Relaxed structures: Cmcm Zr3AlN(021) on P-1 Mg2V2O7(001)

3 cells of Zr3AlN(021) on 4 of Mg2V2O7(001), with [100] along [100]; the film is strained by −0.4% and −2.4% in the plane and +1.2% along its normal. The learned potential PET-MAD placed the film on the substrate, for up to three pairs of terminations. DFT then relaxed up to 6 Å on each side of the interface, with the rest of the substrate held and the rest of the film rigid, and the same atoms of each slab alone.

The interface (18 Al, 32 Mg, 18 N, 112 O, 32 V and 54 Zr atoms), relaxed in r2SCAN+rVV10:
266
Lattice="9.846 0 0 -1.5686 10.6184 0 0 0 48" pbc="T T F"
O 2.635 3.109 7.205
O 7.558 3.109 7.205
O 1.851 8.419 7.205
O 6.774 8.419 7.205
O 0.972 0.848 7.473
O 5.895 0.848 7.473
O 0.188 6.157 7.473
O 5.111 6.157 7.473
Mg 4.03 4.484 7.784
Mg 8.953 4.484 7.784
Mg 3.246 9.793 7.784
Mg 8.169 9.793 7.784
V 1.551 2.268 8.162
V 6.474 2.268 8.162
V 0.766 7.577 8.162
V 5.689 7.577 8.162
O 0.281 3.264 8.744
O 5.204 3.264 8.744
O -0.503 8.573 8.744
O 4.42 8.573 8.744
O 2.878 5.15 9.154
O 7.801 5.15 9.154
O 2.094 10.459 9.154
O 7.017 10.459 9.154
O 2.238 2.033 9.828
O 7.161 2.033 9.828
O 1.454 7.342 9.828
O 6.377 7.342 9.828
V 3.203 0.669 10.479
V 8.126 0.669 10.479
V 2.418 5.978 10.479
V 7.342 5.978 10.479
Mg 0.738 3.04 10.97
Mg 5.661 3.04 10.97
Mg -0.047 8.349 10.97
Mg 4.876 8.349 10.97
O 4.592 1.285 11.257
O 9.515 1.285 11.257
O 3.808 6.594 11.257
O 8.731 6.594 11.257
O 1.476 4.901 11.411
O 6.399 4.901 11.411
O 0.691 10.211 11.411
O 5.614 10.211 11.411
O 4.184 3.85 12.242
O 9.107 3.85 12.242
O 3.4 9.159 12.242
O 8.323 9.159 12.242
O 1.911 2.145 12.495
O 6.834 2.145 12.495
O 1.127 7.454 12.495
O 6.05 7.454 12.495
Mg 0.844 0.385 12.705
Mg 5.767 0.385 12.705
Mg 0.059 5.694 12.705
Mg 4.982 5.694 12.705
V 3.266 2.856 13.267
V 8.189 2.856 13.267
V 2.482 8.165 13.267
V 7.405 8.165 13.267
O 4.317 1.557 13.961
O 9.24 1.557 13.961
O 3.533 6.866 13.961
O 8.456 6.866 13.961
O 2.767 3.76 14.542
O 7.69 3.76 14.542
O 1.983 9.069 14.542
O 6.906 9.069 14.542
O 0.384 5.254 14.713
O 5.307 5.254 14.713
O -0.4 10.564 14.713
O 4.523 10.564 14.713
V 0.088 1.019 15.516
V 5.011 1.019 15.516
V -0.697 6.328 15.516
V 4.226 6.328 15.516
Mg 1.562 4.243 16.026
Mg 6.485 4.243 16.026
Mg 0.778 9.553 16.026
Mg 5.701 9.553 16.026
O 0.874 2.345 16.193
O 5.797 2.345 16.193
O 0.089 7.654 16.193
O 5.013 7.654 16.193
O 3.579 0.575 16.445
O 8.502 0.575 16.445
O 2.794 5.884 16.445
O 7.717 5.884 16.445
O 0.237 5.246 17.285
O 5.16 5.246 17.285
O -0.547 10.556 17.285
O 4.376 10.556 17.285
O 2.942 3.476 17.537
O 7.865 3.476 17.537
O 2.158 8.785 17.537
O 7.081 8.785 17.537
Mg 2.254 1.578 17.705
Mg 7.177 1.578 17.705
Mg 1.469 6.887 17.705
Mg 6.392 6.887 17.705
V 3.728 4.802 18.215
V 8.651 4.802 18.215
V 2.944 10.112 18.215
V 7.867 10.112 18.215
O 3.432 0.567 19.017
O 8.355 0.567 19.017
O 2.647 5.876 19.017
O 7.57 5.876 19.017
O 1.049 2.061 19.189
O 5.972 2.061 19.189
O 0.265 7.37 19.189
O 5.188 7.37 19.189
O -0.501 4.264 19.769
O 4.422 4.264 19.769
O -1.286 9.573 19.769
O 3.638 9.573 19.769
V 0.55 2.966 20.463
V 5.473 2.966 20.463
V -0.234 8.275 20.463
V 4.689 8.275 20.463
Mg 3.757 0.127 21.026
Mg 8.68 0.127 21.026
Mg 2.973 5.437 21.026
Mg 7.896 5.437 21.026
O 1.922 3.64 21.236
O 1.089 9.03 21.219
O 6.058 8.978 21.21
O 6.804 3.675 21.269
O 4.485 2.045 21.5
O 9.481 1.965 21.492
O 3.769 7.266 21.478
O 8.64 7.307 21.485
O 7.239 0.872 22.141
O 1.469 6.229 22.143
O 6.41 6.161 22.345
O 2.303 0.889 22.4
O 3.279 9.922 22.48
O 9.007 4.569 22.568
Mg 2.276 8.071 22.632
Mg 7.977 2.77 22.674
Mg 7.164 8.046 22.694
O 8.175 9.884 22.715
Mg 2.952 2.811 22.833
O 4.038 4.636 22.877
V 4.783 10.402 23.128
V 0.568 5.283 23.26
V -0.126 10.364 23.318
V 5.572 5.218 23.48
O 5.363 8.778 23.692
O 0.861 9.028 23.834
O 1.65 4.132 23.966
O 6.482 3.853 24.116
O 6.179 0.787 24.437
O 0.231 6.359 24.512
O 2.684 7.287 24.562
O 8.568 2.405 24.67
Mg 3.083 5.368 24.744
O 7.295 7.393 24.715
O 1.077 0.585 24.85
O 5.052 6.112 24.862
O 3.325 2.135 24.961
Mg 9.016 0.645 25.305
V 5.818 8.053 25.279
V 1.629 8.298 25.455
Mg 4.76 0.972 25.642
V 7.602 3.522 25.561
O 6.464 9.691 25.7
Mg 8.781 6.861 25.828
O 2.627 9.668 25.764
V 2.034 1.68 26.017
O 8.55 4.866 26.18
O -0.149 8.578 26.173
O 2.968 4.832 26.616
O 6.164 3.679 26.948
O 4.753 8.304 26.892
N 2.838 0.584 27.291
N 5.989 0.593 27.331
O 1.256 2.755 27.324
N 9.444 0.489 27.359
Zr -0.414 9.791 27.727
Zr 6.088 9.965 27.695
Zr 4.479 4.605 27.927
Zr 2.895 9.889 27.889
Zr 1.375 4.743 27.982
Zr 7.747 4.743 28.141
Al 1.408 7.548 28.275
Al 4.539 7.426 28.411
Al 7.652 7.578 28.498
Zr 6.161 2.13 28.628
Zr 9.419 2.053 28.704
Zr 2.793 2.031 28.857
N -0.383 4.264 29.434
N 2.865 4.236 29.454
N 6.145 4.254 29.612
Zr -0.37 6.397 30.29
Zr 6.137 6.327 30.41
Zr 2.888 6.363 30.371
Al 1.145 0.829 30.723
Al 4.538 0.802 30.696
Al 7.727 0.813 30.669
Zr 1.244 9.111 30.868
Zr 4.536 9.051 30.908
Zr 7.8 9.086 30.924
Zr 4.494 3.745 30.959
Zr 7.826 3.744 30.988
Zr 1.211 3.795 30.979
N -0.392 7.989 31.939
N 2.871 7.999 31.957
N 6.175 7.984 31.969
Zr 2.84 1.6 32.954
Zr 6.122 1.6 32.954
Zr 9.404 1.6 32.954
Zr 1.241 6.875 33.006
Zr 4.523 6.875 33.006
Zr 7.805 6.875 33.006
Al -0.415 4.527 33.212
Al 2.867 4.527 33.212
Al 6.149 4.527 33.212
Zr -0.387 9.578 33.609
Zr 2.895 9.578 33.609
Zr 6.177 9.578 33.609
N 1.2 1.13 34.411
N 4.482 1.13 34.411
N 7.764 1.13 34.411
Zr 1.216 3.3 35.205
Zr 4.498 3.3 35.205
Zr 7.78 3.3 35.205
Al 1.244 8.345 35.603
Al 4.526 8.345 35.603
Al 7.809 8.345 35.603
Zr -0.412 5.987 35.816
Zr 2.87 5.987 35.816
Zr 6.152 5.987 35.816
Zr 2.841 0.654 35.861
Zr 6.123 0.654 35.861
Zr 9.405 0.654 35.861
N 1.227 4.886 36.859
N 4.509 4.886 36.859
N 7.791 4.886 36.859
Zr -0.388 9.149 37.835
Zr 2.894 9.149 37.835
Zr 6.176 9.149 37.835
Zr -0.421 3.797 37.984
Zr 2.861 3.797 37.984
Zr 6.143 3.797 37.984
Al 1.205 1.481 38.052
Al 4.487 1.481 38.052
Al 7.769 1.481 38.052
Zr 1.235 6.519 38.478
Zr 4.517 6.519 38.478
Zr 7.799 6.519 38.478
N 1.256 8.644 39.294
N 4.538 8.644 39.294
N 7.82 8.644 39.294
Zr 2.841 0.214 40.011
Zr 6.122 0.214 40.011
Zr 9.405 0.214 40.011
Zr 1.223 2.888 40.609
Zr 4.505 2.888 40.609
Zr 7.787 2.888 40.609
Al -0.412 5.308 40.569
Al 2.87 5.308 40.569
Al 6.152 5.308 40.569
Zr -0.387 8.254 40.691
Zr 2.895 8.254 40.691
Zr 6.177 8.254 40.691

The strained slab of Cmcm Zr3AlN(021) alone (18 Al, 18 N and 54 Zr atoms), relaxed in r2SCAN+rVV10:
90
Lattice="9.846 0 0 -1.5686 10.6184 0 0 0 26.88" pbc="T T F"
N 2.847 0.249 6.821
N 6.128 0.249 6.821
N 9.411 0.25 6.82
Zr -0.365 9.791 7.351
Zr 2.917 9.791 7.351
Zr 6.199 9.792 7.351
Zr 1.236 4.503 7.516
Zr 4.518 4.503 7.516
Zr 7.8 4.503 7.516
Al 1.273 7.366 7.667
Al 4.556 7.366 7.667
Al 7.837 7.366 7.667
Zr 2.86 1.891 8.025
Zr 6.142 1.891 8.025
Zr 9.424 1.891 8.025
N -0.405 4.08 8.902
N 2.877 4.08 8.902
N 6.159 4.08 8.902
Zr -0.386 6.206 9.739
Zr 2.896 6.206 9.738
Zr 6.178 6.206 9.739
Al 1.209 0.646 10.049
Al 4.491 0.646 10.049
Al 7.773 0.646 10.049
Zr 1.239 3.585 10.337
Zr 4.521 3.585 10.338
Zr 7.803 3.584 10.338
Zr 1.266 8.887 10.286
Zr 4.548 8.887 10.286
Zr 7.83 8.887 10.286
N -0.378 7.801 11.351
N 2.904 7.801 11.351
N 6.186 7.801 11.351
Zr 2.858 1.404 12.342
Zr 6.14 1.404 12.342
Zr 9.422 1.404 12.342
Zr 1.259 6.679 12.393
Zr 4.541 6.679 12.393
Zr 7.823 6.679 12.393
Al -0.397 4.33 12.599
Al 2.885 4.33 12.599
Al 6.167 4.33 12.599
Zr -0.369 9.381 12.997
Zr 2.913 9.381 12.997
Zr 6.195 9.381 12.997
N 1.218 0.933 13.798
N 4.5 0.933 13.798
N 7.782 0.933 13.798
Zr 1.234 3.103 14.593
Zr 4.516 3.103 14.593
Zr 7.798 3.103 14.593
Al 1.263 8.148 14.991
Al 4.545 8.148 14.991
Al 7.827 8.148 14.991
Zr 2.859 0.458 15.248
Zr 6.141 0.458 15.248
Zr 9.423 0.458 15.248
Zr -0.393 5.791 15.203
Zr 2.889 5.791 15.203
Zr 6.171 5.791 15.203
N 1.245 4.689 16.247
N 4.527 4.689 16.247
N 7.809 4.689 16.247
Zr -0.37 8.953 17.222
Zr 2.912 8.953 17.222
Zr 6.194 8.953 17.222
Al 1.223 1.284 17.44
Al 4.505 1.284 17.44
Al 7.787 1.284 17.44
Zr -0.403 3.601 17.372
Zr 2.879 3.601 17.372
Zr 6.161 3.601 17.372
Zr 1.253 6.322 17.865
Zr 4.535 6.322 17.865
Zr 7.817 6.322 17.865
N 1.274 8.448 18.681
N 4.556 8.448 18.681
N 7.838 8.448 18.681
Zr 2.859 0.018 19.398
Zr 6.141 0.018 19.398
Zr 9.423 0.018 19.398
Zr 1.242 2.692 19.996
Zr 4.524 2.692 19.996
Zr 7.806 2.692 19.996
Al -0.394 5.111 19.956
Al 2.888 5.111 19.956
Al 6.17 5.111 19.956
Zr -0.369 8.057 20.078
Zr 2.913 8.057 20.078
Zr 6.195 8.057 20.078
